Relaxed structures: amorphous B54Si28H18 at 1.640 g/cm³

A learned potential made each cell by melting and quenching, and DFT then relaxed it at 0 K.

A cell of the glass, at a fixed density (B60H20Si31), relaxed in r2SCAN+rVV10:
111
Lattice="11.5945 0 0 0 11.5945 0 0 0 11.5945" pbc="T T T"
H 10.498 7.282 0.034
B 6.574 5.216 0.072
B 2.538 7.574 0.116
B 7.033 0.363 0.214
B 8.009 4.284 0.21
B 2.477 9.362 0.237
B 9.554 4.965 0.365
B 10.361 11.399 0.409
Si 3.824 4.575 0.524
B 8.065 6.156 0.53
Si 5.553 8.391 0.607
B 6.85 10.044 0.712
B 9.855 9.775 0.973
Si 11.189 8.303 1.078
H 10.265 2.135 1.243
B 9.682 1.091 1.294
H 2.477 9.925 1.288
Si 0.941 4.572 1.368
Si 2.617 6.231 1.635
H 1.536 3.232 1.705
B 8.262 9.209 1.662
B 6.485 0.044 1.795
B 7.863 1.171 1.75
Si 7.593 3.143 1.835
Si 5.682 4.438 1.794
B 10.563 4.813 1.836
H 5.359 0.368 2.006
B 10.351 11.143 2.1
Si 8.159 7.263 2.268
B 5.148 7.654 2.541
B 7.167 10.193 2.485
Si 10.391 6.682 2.714
H 11.399 11.018 2.66
B 9.19 0.58 2.868
B 5.338 5.957 3.045
B 8.862 10.407 3.012
B 7.553 0.106 3.181
Si 9.387 3.962 3.197
B 3.795 6.715 3.214
H 6.113 9.858 3.184
H 3.117 9.155 3.468
B 6.671 7.197 3.641
B 5.706 8.747 3.701
H 9.599 1.254 3.779
B 3.964 8.373 3.765
H 9.237 9.809 3.975
H 7.09 0.407 4.237
H 6.845 4.612 4.437
B 4.391 5.628 4.491
B 6.193 5.614 4.468
H 3.78 4.605 4.633
Si 10.369 6.815 5.084
B 6.576 8.531 5.138
B 4.821 8.877 5.236
B 3.966 7.215 5.446
H 7.42 9.33 5.401
B 6.823 6.858 5.464
Si 9.29 4.145 5.643
H 4.428 9.918 5.665
B 5.333 6.079 5.913
Si 8.483 6.41 6.341
B 5.592 7.774 6.37
Si 0.267 6.788 6.781
Si 2.576 6.761 6.975
Si 7.525 3.208 7.073
Si 5.498 4.583 7.234
Si 10.962 4.623 7.331
Si 3.176 4.531 7.887
H 2.267 10.283 7.967
Si 7.896 1.118 8.172
Si 5.733 8.472 8.319
B 8.303 6.137 8.382
Si 1.058 3.364 8.461
Si 10.893 8.148 8.513
B 8.098 4.32 8.714
B 6.738 5.304 8.705
Si 9.88 10.364 8.726
B 9.617 5.017 8.83
B 2.494 7.808 8.769
Si 7.307 10.52 8.792
B 2.375 9.569 8.919
Si 11.267 1.306 8.956
B 6.7 6.986 9.348
B 9.732 6.704 9.443
B 3.92 8.706 9.369
B 0.983 8.558 9.483
Si 9.237 1.96 9.94
Si 3.957 5.328 9.946
H 1.174 6.04 9.998
H 6.433 3.136 10.154
B 7.021 4.184 10.213
B 5.876 5.638 10.156
B 1.678 7.182 10.24
B 3.365 7.197 10.181
B 9.051 3.948 10.262
B 10.369 5.217 10.359
B 3.293 10.05 10.383
Si 8.225 7.71 10.497
B 1.504 9.939 10.45
H 3.863 11.096 10.464
Si 0.628 4.567 10.558
Si 0.165 11.376 10.596
B 9.491 10.531 10.832
B 7.758 10.804 10.799
H 6.25 1.045 11.214
B 9.647 6.509 11.193
B 6.53 6.889 11.163
B 3.908 8.568 11.154
B 8.852 0.571 11.348
B 1.069 8.432 11.301
B 8.443 9.379 11.546

A cell of the glass, at a fixed density (B60H20Si31), relaxed in r2SCAN+rVV10:
111
Lattice="11.5945 0 0 0 11.5945 0 0 0 11.5945" pbc="T T T"
B 0.152 1.285 0.062
Si 4.061 6.53 0.139
B 6.421 0.544 0.161
B 11.473 9.936 0.265
Si 10.052 8.561 0.357
B 7.58 10.885 0.414
B 1.58 9.628 0.523
B 7.281 2.708 0.551
Si 0.582 5.669 0.58
Si 5.427 9.054 0.608
Si 1.963 7.549 0.703
B 7.668 4.408 0.773
B 10.864 11.443 0.935
B 2.874 0.719 1.03
B 8.977 3.252 1.028
Si 4.167 4.451 1.134
B 5.989 10.842 1.118
H 4.082 1.175 1.202
Si 2.01 3.773 1.225
B 1.562 1.816 1.294
B 6.052 3.687 1.442
B 2.496 10.674 1.482
B 5.408 0.774 1.632
Si 8.987 11.489 1.728
B 8.265 1.827 1.773
Si 10.257 5.975 1.822
B 0.197 0.894 1.924
B 4.629 7.792 1.921
B 0.64 10.651 1.914
B 6.466 2.067 2.033
B 8.883 4.579 2.194
B 1.855 0.492 2.4
Si 6.948 5.202 2.53
Si 9.973 8.07 2.681
Si 3.739 9.633 2.702
B 9.165 2.98 2.779
H 1.86 4.484 2.839
Si 3.007 6.854 2.787
B 3.104 4.84 2.867
Si 6.173 7.297 3.106
Si 5.568 11.036 3.091
Si 10.548 1.677 3.31
B 6.335 3.35 3.251
B 7.672 2.23 3.392
H 2.206 0.629 3.534
Si 11.477 9.637 3.562
B 8.002 3.894 3.755
B 8.787 11.219 3.768
H 3.478 4.312 3.876
Si 1.982 8.58 3.873
H 5.432 3.403 4.042
Si 8.11 8.073 4.06
B 7.118 11.209 4.342
B 8.046 1.071 4.54
B 9.747 0.69 4.813
B 10.055 10.534 4.786
B 8.251 9.824 4.993
Si 6.708 6.684 5.386
Si 7.218 4.461 5.536
B 6.91 0.699 5.758
H 5.974 1.439 5.85
H 5.66 10.06 5.877
B 6.737 10.545 5.857
B 9.617 9.795 6.313
B 10.286 11.484 6.268
B 8.648 1.046 6.371
H 10.281 8.854 6.638
H 11.371 0.184 6.666
H 4.431 8.978 6.778
B 7.931 9.806 6.861
B 7.444 11.467 7.183
B 6.237 7.202 7.269
H 9.992 3.533 7.515
B 9.1 11.031 7.463
Si 8.753 2.702 7.613
B 5.123 8.51 7.624
H 3.8 6.269 7.687
Si 6.674 3.986 7.838
B 6.974 8.731 7.779
H 8.687 6.826 8.185
B 4.711 6.85 8.19
B 7.582 7.2 8.443
B 6.248 6 8.627
Si 6.25 11.491 8.819
B 5.808 9.445 8.956
H 1.168 0.695 9.12
Si 5.601 2.196 9.083
B 4.44 8.288 9.223
H 4.19 2.585 9.35
Si 9.623 11.248 9.428
H 3.341 8.647 9.501
B 7.266 8.589 9.495
H 1.046 9.462 9.619
Si 8.772 1.858 9.817
B 5.096 6.792 9.962
B 6.868 6.956 10.061
B 1.1 0.354 10.261
H 10.975 3.844 10.426
B 5.785 8.364 10.372
B 7.68 0.127 10.455
B 6.865 1.838 10.637
H 2.542 2.222 10.616
B 0.956 10.2 10.551
H 3.491 10.838 10.625
Si 8.395 9.653 10.672
B 11.182 11.236 10.762
Si 10.337 6.462 10.895
B 2.011 1.359 11.247
Si 10.383 2.742 11.234
Si 8.138 5.902 11.166
B 2.496 11.112 11.228

A cell of the glass, at a fixed density (B63H21Si33), relaxed in r2SCAN+rVV10:
117
Lattice="11.8152 0 0 0 11.8152 0 0 0 11.8152" pbc="T T T"
B 3.499 8.266 0.178
H 11.517 9.431 0.202
Si 4.979 11.003 0.505
B 1.716 7.661 0.563
Si 7.116 9.901 0.62
B 0.7 9.285 0.823
Si 5.19 2.392 0.96
Si 4.259 5.207 0.966
Si 1.787 0.837 1.154
B 3.573 9.789 1.237
B 3.325 6.912 1.29
B 1.84 10.565 1.261
B 4.38 8.226 1.744
B 4.881 0.641 1.8
H 7.409 5.249 1.775
Si 6.328 7.71 1.808
B 3.466 1.623 1.995
B 6.266 5.524 2.048
B 5.361 3.999 2.12
B 0.67 8.039 2.084
H 2.652 4.06 2.155
B 3.675 3.418 2.314
B 1.902 6.913 2.321
H 11.416 7.561 2.31
B 0.829 9.738 2.453
Si 7.863 11.117 2.501
H 1.466 5.857 2.66
Si 6.371 1.095 3.008
Si 0.244 1.173 2.998
B 3.479 7.357 2.953
B 2.439 10.214 2.958
B 3.73 9.126 3.138
B 4.181 0.669 3.425
B 1.959 8.415 3.402
Si 9.817 0.367 3.483
Si 8.338 2.528 3.535
B 3.524 2.281 3.701
B 4.818 3.42 3.744
B 5.907 4.675 3.653
Si 11.511 10.603 3.855
Si 4.868 6.337 4.041
Si 7.283 8.168 4.005
B 7.215 10.168 4.127
B 1.401 11.495 4.065
B 3.03 11.418 4.198
B 5.099 1.834 4.459
H 1.624 8.307 4.548
Si 5.258 9.452 4.533
Si 1.888 1.653 4.715
Si 7.48 4.456 4.913
B 8.784 1.176 5.032
B 5.813 7.432 5.346
B 8.964 2.804 5.587
Si 7.667 11.366 5.649
H 10.003 3.387 5.685
Si 8.043 6.67 5.691
H 11.095 0.506 5.934
Si 3.203 11.077 6.241
H 4.281 4.128 6.313
Si 5.674 1.328 6.377
B 4.956 10.17 6.38
B 8.538 1.494 6.738
B 5.046 8.353 6.662
Si 7.268 3.107 6.833
B 6.28 11.216 7.028
B 11.011 0.343 7.101
Si 2.233 1.295 7.1
H 9.469 10.051 7.14
H 0.57 9.882 7.34
B 4.313 4.04 7.505
Si 6.442 6.97 7.451
B 5.934 9.579 7.546
H 11.038 2.87 7.785
Si 2.26 9.59 7.806
B 10.054 10.853 7.822
H 1.595 4.278 7.926
Si 3.571 7.596 7.9
B 11.802 10.849 7.946
B 9.509 0.749 7.977
B 5.032 2.325 8.014
B 0.587 0.68 8.099
B 10.987 1.757 8.202
B 3.34 2.592 8.196
B 6.079 3.77 8.279
B 5.443 5.318 8.345
B 2.673 4.147 8.42
B 3.692 5.618 8.396
Si 6.107 11.066 9.003
Si 6.722 8.603 9.261
B 10.888 10.362 9.346
B 9.468 11.402 9.412
B 4.312 1.812 9.532
B 5.939 2.493 9.49
B 0.515 11.409 9.528
B 10.002 1.3 9.639
B 11.812 1.269 9.706
H 6.912 1.836 9.718
H 10.879 9.23 9.718
B 2.962 5.059 9.897
B 4.6 5.649 9.853
B 3.055 3.158 10.046
B 5.856 4.301 10.04
Si 2.197 10.45 10.024
Si 4.501 8.093 10.128
H 9.374 2.111 10.246
Si 4.201 11.675 10.164
Si 7.929 10.382 10.266
H 2.074 5.664 10.391
H 5.104 6.59 10.518
B 10.856 11.772 10.454
H 6.815 4.662 10.654
Si 1.51 1.969 10.831
B 4.85 2.864 10.822
B 4.226 4.407 10.967
H 1.187 6.975 11.568
H 10.806 11.637 11.639
B 2.249 9.408 11.806

A cell of the glass, at a fixed density (B60H20Si31), relaxed in r2SCAN+rVV10:
111
Lattice="11.5945 0 0 0 11.5945 0 0 0 11.5945" pbc="T T T"
Si 3.857 6.864 0.073
B 8.273 0.308 0.264
B 9.849 1.018 0.251
H 9.895 2.203 0.252
B 7.873 10.091 0.492
Si 6.69 1.55 0.616
B 0.106 10.205 0.644
H 9.055 3.94 0.721
B 9.032 8.679 0.66
Si 2.099 9.862 0.85
Si 5.779 9.916 0.821
Si 5.969 6.532 0.893
B 11.174 0.243 1
B 3.813 1.047 1.133
Si 0.611 1.965 1.417
Si 8.142 7.048 1.448
B 10.65 9.006 1.373
H 11.437 5.575 1.456
B 9.424 0.043 1.686
B 4.904 8.064 1.731
H 3.816 3.573 1.756
B 9.337 4.044 1.872
Si 2.85 7.935 1.944
H 11.153 8.045 1.879
B 9.156 9.855 1.92
B 2.951 11.312 1.943
B 4.747 11.306 1.938
B 5.273 1.409 2.085
B 2.39 1.424 2.15
B 3.834 2.464 2.212
B 6.453 8.101 2.25
B 10.82 10.596 2.159
B 10.812 5.15 2.378
B 10.811 3.226 2.534
B 9.019 5.638 2.598
H 6.94 4.179 2.85
B 9.1 2.831 3.126
B 8.109 4.225 3.096
Si 8.769 0.888 3.373
Si 7.817 9.245 3.363
B 3.808 10.88 3.439
B 2.333 0.301 3.51
B 5.235 0.336 3.525
B 11.58 4.098 3.636
B 10.096 6.369 3.637
B 2.942 2.022 3.703
B 4.733 2.03 3.694
Si 1.651 7.128 3.944
H 3.834 9.76 3.859
Si 0.322 11.198 3.899
B 0.147 5.746 4.025
Si 9.788 8.263 4.162
H 2.305 2.848 4.297
H 5.356 2.825 4.325
Si 6.927 11.232 4.318
B 3.805 0.709 4.507
B 10.43 3.011 4.53
B 8.774 5.409 4.483
B 8.665 3.617 4.648
Si 0.36 8.999 4.823
H 2.69 6.765 4.944
H 7.913 6.081 4.975
Si 10.357 0.999 5.171
H 7.846 3.038 5.294
B 11.528 4.494 5.29
B 10.531 5.909 5.278
H 3.869 0.607 5.685
B 9.78 4.365 5.696
H 3.506 8.655 5.943
H 0.758 4.203 6.096
Si 10.461 7.51 6.542
Si 6.767 10.275 6.526
H 9.523 4.175 6.846
B 9.418 0.535 6.951
B 3.64 8.821 7.113
Si 8.51 8.753 7.104
Si 0.379 9.196 7.178
B 7.718 0.442 7.265
H 3.391 11.476 7.33
B 5.14 9.535 7.618
H 5.321 6.883 7.681
Si 10.061 10.404 7.844
B 2.191 9.193 8.012
B 3.574 10.528 8.015
H 2.543 6.621 8.082
B 4.749 7.845 8.1
Si 7.313 2.249 8.218
B 3.026 7.68 8.342
Si 9.544 1.626 8.679
Si 0.241 2.196 8.929
B 5.168 10.538 9.022
Si 6.757 0.081 9.169
Si 7.571 8.501 9.223
B 5.597 8.838 9.235
B 2.266 10.315 9.335
B 2.241 8.555 9.637
Si 0.875 0.132 9.674
B 9.774 10.37 9.874
B 3.766 10.994 9.872
B 4.007 8.086 9.956
Si 5.854 2.183 10.142
H 1.348 7.942 10.124
B 9.402 0.391 10.321
B 8.111 10.831 10.438
B 4.831 9.702 10.565
Si 3.72 1.253 10.721
B 8.657 9.213 10.668
B 3.09 9.609 10.725
Si 1.546 2.321 10.791
Si 10.707 8.695 10.833
B 10.96 11.267 10.894

A cell of the glass, at a fixed density (B60H20Si31), relaxed in r2SCAN+rVV10:
111
Lattice="11.5945 0 0 0 11.5945 0 0 0 11.5945" pbc="T T T"
B 11.554 7.616 0
Si 3.928 0.671 0.129
Si 6.225 1.069 0.142
H 2.35 6.552 0.146
H 8.415 7.235 0.157
Si 0.221 3.757 0.286
B 1.697 7.509 0.437
H 5.431 6.902 0.496
B 2.357 9.163 0.46
Si 10.827 0.566 0.857
B 7.438 4.193 1.222
B 11.388 10.229 1.248
B 7.006 2.503 1.299
B 10.695 8.563 1.29
Si 6.019 10.572 1.294
B 0.239 2.205 1.588
H 9.552 8.352 1.555
B 0.421 7.416 1.687
H 3.118 3.609 1.834
Si 11.41 5.466 1.846
B 1.535 10.112 1.785
B 3.312 0.991 1.994
Si 9.064 5.244 1.994
B 1.901 8.365 1.999
Si 8.799 2.922 2.203
B 1.668 1.501 2.361
B 10.417 1.885 2.539
B 0.304 9.028 2.514
B 3.016 2.667 2.567
B 6.849 3.324 2.697
B 6.023 1.895 2.847
H 2.728 8.032 2.792
B 2.215 11.382 2.766
B 4.39 1.765 3.155
B 3.936 0.047 3.377
Si 0.023 3.52 3.382
Si 6.19 11.535 3.41
H 0.012 9.151 3.666
B 1.747 2.542 3.794
B 1.279 0.799 3.969
Si 10.902 0.967 4.233
Si 8.694 5.733 4.211
B 3.435 2.748 4.295
Si 7.413 3.836 4.471
B 2.652 11.488 4.615
B 4.005 1.086 4.785
H 3.863 3.732 4.828
H 8.531 7.072 4.827
B 2.347 1.619 5.147
Si 10.017 4.035 5.17
Si 7.965 11.2 5.235
B 9.819 0.457 5.822
H 9.934 9.212 5.817
B 8.326 2.907 5.892
B 9.559 10.22 6.33
Si 4.972 0.609 6.547
B 8.326 1.342 6.495
Si 2.711 10.53 6.471
B 6.949 0.295 6.796
B 10.896 4.319 6.938
Si 1.901 1.894 7.098
Si 4.737 9.719 7.121
B 7.893 10.357 7.135
B 10.7 11.292 7.088
H 6.395 7.016 7.246
Si 8.895 4.07 7.364
H 7.338 9.351 7.447
B 4.028 2.058 7.587
B 0.57 3.43 7.594
B 9.659 0.916 7.704
Si 0.972 11.418 7.803
Si 4.369 3.896 7.928
B 9.386 10.728 8.015
B 8.026 0.333 8.077
B 6.579 6.487 8.298
B 10.617 3.311 8.367
B 7.681 5.102 8.528
Si 0.023 5.406 8.473
Si 2.145 4.432 8.588
B 5.897 4.906 8.709
H 9.04 7.318 8.748
B 3.327 1.726 8.947
B 10.365 1.833 9.129
B 8.14 6.674 9.198
H 4.175 6.763 9.335
B 5.275 6.34 9.545
Si 5.345 9.978 9.506
H 1.428 8.556 9.637
H 7.178 2.884 9.79
B 7.025 4.069 9.815
B 6.647 7.381 9.815
H 6.524 8.643 9.768
Si 7.192 11.485 9.95
Si 9.462 10.804 9.98
Si 0.986 0.186 10.18
Si 10.246 4.235 10.178
B 8.404 5.16 10.151
B 2.651 1.376 10.352
B 10.587 0.835 10.459
Si 2.027 3.179 10.543
B 5.554 4.84 10.468
H 10.213 9.398 10.552
B 1.161 8.665 10.796
H 4.653 4.178 10.916
B 7.773 6.624 10.953
H 10.969 6.778 10.972
B 6.019 6.417 11.172
B 7.102 4.994 11.345
B 11.187 9.288 11.372
Si 4.183 9.892 11.548
B 1.038 10.269 11.568
